Relaxed structures: Ca2Zn3Ge

Films of Ca2Zn3Ge with (110) faces were cut to different thicknesses. Each has the bulk's composition, and bare surfaces. Indices refer to the conventional cell of the ordered crystal (Pmc21). The in-plane lattice was held at the bulk's, and all atoms relaxed.

Ca2Zn3Ge (Pmc21), relaxed in PBEsol:
{"group": "Pmc2_1", "cell": {"a": 4.372, "b": 7.673, "c": 7.119}, "sites": [["Ca", "2a", 0, 0.0448, 0.0008], ["Ca", "2b", 0.5, 0.4576, 0.0032], ["Ge", "2b", 0.5, 0.1565, 0.3025], ["Zn", "2a", 0, 0.3364, 0.3058], ["Zn", "2a", 0, 0.3416, 0.707], ["Zn", "2b", 0.5, 0.1718, 0.6858]]}

The (110) surface of Ca2Zn3Ge (Pmc21), 3.8 Å film, relaxed in PBEsol:
12
Lattice="7.1189 0 0 0 8.8314 0 0 0 15.6101" pbc="T T F"
Zn 5.85 4.372 6.328
Zn 1.311 4.373 6.35
Zn 4.771 8.789 6.707
Ge 2.281 8.788 6.823
Ca 0.03 1.752 7.648
Ca 0.03 6.994 7.65
Ca 3.59 2.578 7.962
Ca 3.589 6.167 7.96
Ge 5.84 4.374 8.787
Zn 1.212 4.373 8.903
Zn 2.29 8.789 9.282
Zn 4.871 8.788 9.26

The (110) surface of Ca2Zn3Ge (Pmc21), 7.6 Å film, relaxed in PBEsol:
24
Lattice="7.1189 0 0 0 8.8314 0 0 0 19.4088" pbc="T T F"
Zn 5.849 4.276 6.445
Zn 1.184 4.188 6.474
Ge 2.322 8.732 6.702
Zn 4.76 8.778 6.751
Ca 0.071 6.926 7.319
Ca 3.526 2.529 7.564
Ca 3.577 6.17 7.845
Ca 0.058 1.677 7.965
Ge 5.699 4.199 9.084
Zn 1.215 4.43 9.065
Zn 5.012 8.608 9.238
Zn 2.393 8.828 9.216
Zn 5.953 6.498 10.192
Zn 1.453 6.718 10.171
Zn 4.775 2.065 10.344
Ge 2.139 2.296 10.325
Ca 3.617 4.818 11.444
Ca 0.018 0.325 11.563
Ca 7.086 3.966 11.845
Ca 3.63 8.401 12.09
Zn 1.2 6.549 12.658
Ge 5.881 6.594 12.707
Zn 4.743 2.307 12.935
Zn 2.289 2.219 12.964

The (110) surface of Ca2Zn3Ge (Pmc21), 11.4 Å film, relaxed in PBEsol:
36
Lattice="7.1189 0 0 0 8.8314 0 0 0 23.2076" pbc="T T F"
Zn 5.847 4.282 6.449
Zn 1.178 4.232 6.498
Ge 2.271 8.796 6.609
Zn 4.695 8.777 6.696
Ca 0.061 6.935 7.48
Ca 3.53 2.525 7.655
Ca 3.557 6.2 7.824
Ca 0.024 1.703 7.87
Ge 5.744 4.251 9.082
Zn 1.235 4.394 9.095
Zn 5.008 8.639 9.144
Zn 2.335 8.742 9.117
Ge 2.161 2.194 10.323
Zn 5.86 6.499 10.281
Zn 1.471 6.634 10.268
Zn 4.874 2.08 10.371
Ca 3.572 4.664 11.328
Ca 0.075 0.217 11.368
Ca 3.635 8.444 11.839
Ca 0.012 3.996 11.879
Zn 1.314 6.58 12.836
Zn 5.03 2.027 12.939
Zn 2.3 2.161 12.927
Ge 5.72 6.466 12.885
Zn 1.448 0.021 14.064
Zn 4.795 4.266 14.113
Ge 2.184 4.409 14.125
Zn 5.895 8.75 14.091
Ca 3.584 6.957 15.337
Ca 7.116 2.461 15.384
Ca 7.089 6.135 15.553
Ca 3.621 1.726 15.728
Zn 1.136 8.715 16.511
Ge 5.831 8.696 16.598
Zn 4.738 4.428 16.709
Zn 2.288 4.378 16.758
